Relaxed point defects in TiTeSe3Li3Na (P212121)

Each is one defect in a periodic cell, named by the atoms that it adds and removes. Nearby atoms may have rearranged, and its site needn't be the most stable one. Unless it was free, the lattice is the bulk crystal's, which may come from another functional.

One Na vacancy (Li48Na15Se48Te16Ti16, charge -1), relaxed in r2SCAN+rVV10:
143
Lattice="0 -8.5368 -13.9363 0 8.5368 -13.9363 15.01 -8.5368 0" pbc="T T T"
Na 7.392 -4.404 -26.147
Li 1.248 -2.102 -25.229
Li 12.351 -8.33 -25.103
Se 14.024 -6.305 -24.496
Te 9.992 -4.491 -24.383
Te 2.512 0.207 -24.411
Se 6.27 -2.301 -24.184
Li 4.832 -4.488 -23.708
Ti 8.779 -6.605 -23.517
Na 14.901 -8.413 -22.643
Ti 6.234 -2.328 -21.791
Li 6.253 -6.472 -21.735
Li 10.163 -8.761 -21.597
Li 9.901 -4.332 -21.566
Se 8.746 -6.573 -21.123
Se 5.105 -4.299 -21.079
Se 8.509 -2.257 -20.995
Te 12.497 -4.073 -20.891
Te 5.011 -0.213 -20.925
Se 0.991 -1.993 -20.818
Se 12.576 -8.513 -20.74
Se 1.243 2.287 -20.693
Li 2.708 -3.977 -20.176
Li 2.392 0.06 -20.244
Li 13.765 -6.359 -20.085
Ti 13.72 -10.485 -20.037
Na 7.601 -8.657 -19.164
Na 7.405 -4.393 -19.171
Na 7.623 -0.126 -19.163
Ti 1.335 -6.172 -18.325
Ti 1.278 2.319 -18.301
Li 1.218 -2.085 -18.24
Li 12.644 -12.793 -18.118
Li 12.353 -8.329 -18.115
Li 12.643 -4.197 -18.093
Se 13.778 -1.967 -17.66
Se 13.742 -10.518 -17.643
Se 2.445 -4.194 -17.556
Se 2.422 4.284 -17.593
Se 14.011 -6.292 -17.504
Te 10.017 -4.489 -17.406
Te 2.494 0.204 -17.43
Se 9.929 -8.572 -17.252
Se 6.516 -6.525 -17.338
Se 9.93 -0.033 -17.251
Se 6.509 2.004 -17.345
Se 6.262 -2.303 -17.21
Li 5.104 -8.595 -16.779
Li 5.109 -0.064 -16.775
Li 4.845 -4.486 -16.731
Li 4.838 4.048 -16.746
Li 8.749 -10.725 -16.606
Li 8.747 -2.183 -16.597
Ti 8.789 1.934 -16.552
Ti 8.794 -6.6 -16.544
Na 0.112 -4.149 -15.698
Na 0.11 4.385 -15.69
Na 14.895 -8.41 -15.622
Ti 6.225 -10.869 -14.825
Li 6.273 -6.445 -14.764
Ti 6.221 -2.329 -14.816
Li 6.261 2.081 -14.771
Li 9.896 -12.869 -14.602
Li 10.193 -8.756 -14.616
Li 9.902 -4.328 -14.589
Li 10.175 -0.216 -14.628
Se 8.759 -6.571 -14.151
Se 8.749 1.966 -14.158
Se 5.084 -4.299 -14.102
Se 5.082 4.236 -14.12
Te 12.509 -12.638 -13.974
Se 8.502 -10.799 -14.03
Te 5.013 -8.752 -13.96
Se 8.501 -2.258 -14.023
Te 4.99 -0.222 -13.956
Te 12.515 -4.059 -13.931
Se 1.005 6.521 -13.871
Se 0.983 -2.019 -13.823
Se 12.6 0.028 -13.797
Se 12.577 -8.514 -13.701
Se 1.276 -6.239 -13.732
Se 1.243 2.271 -13.708
Li 2.394 -8.487 -13.289
Li 2.646 4.444 -13.25
Li 2.65 -4.024 -13.238
Li 2.379 0.046 -13.2
Li 13.798 -14.912 -13.138
Li 13.777 -6.362 -13.064
Ti 13.736 -1.941 -13.08
Ti 13.703 -10.513 -13.046
Na 7.627 -8.665 -12.192
Na 7.402 -4.391 -12.201
Na 7.609 -0.127 -12.193
Ti 1.295 -6.211 -11.338
Ti 1.275 2.316 -11.298
Li 12.597 -12.815 -11.17
Li 1.183 -2.059 -11.205
Li 12.652 -4.222 -11.109
Li 12.493 -8.345 -10.972
Se 13.713 -10.609 -10.677
Se 13.768 -1.96 -10.687
Se 2.413 -4.236 -10.619
Se 2.441 4.306 -10.639
Se 14.028 -6.258 -10.511
Se 6.52 -6.527 -10.379
Te 10.016 -4.478 -10.444
Te 2.444 0.208 -10.394
Se 6.502 2 -10.374
Se 9.951 -8.557 -10.293
Se 9.926 -0.036 -10.291
Se 6.247 -2.304 -10.247
Li 5.126 -8.594 -9.808
Li 4.832 -4.489 -9.773
Li 5.065 -0.067 -9.824
Li 8.761 -10.702 -9.634
Ti 8.801 -6.6 -9.583
Li 8.733 -2.185 -9.633
Na 0.066 -4.121 -8.74
Na 0.155 4.379 -8.726
Ti 6.21 -2.328 -7.852
Li 6.274 -6.442 -7.806
Li 10.183 -8.748 -7.655
Li 9.915 -4.321 -7.624
Se 8.756 -6.56 -7.19
Se 5.075 -4.304 -7.147
Se 8.492 -2.259 -7.059
Te 12.541 -4.081 -6.982
Te 4.973 -0.229 -6.982
Se 0.997 -2.068 -6.903
Se 12.555 -8.524 -6.794
Se 1.352 2.423 -6.761
Li 2.259 0.079 -6.545
Li 13.879 -6.45 -6.293
Li 2.636 -4.048 -6.295
Ti 13.739 -10.465 -6.137
Na 7.395 -4.402 -5.246
Li 1.236 -2.104 -4.36
Li 12.365 -8.337 -4.213
Se 14.056 -6.291 -3.636
Te 2.527 0.201 -3.599
Te 10.014 -4.493 -3.488
Se 6.26 -2.303 -3.282
Na 14.94 -8.416 -1.794
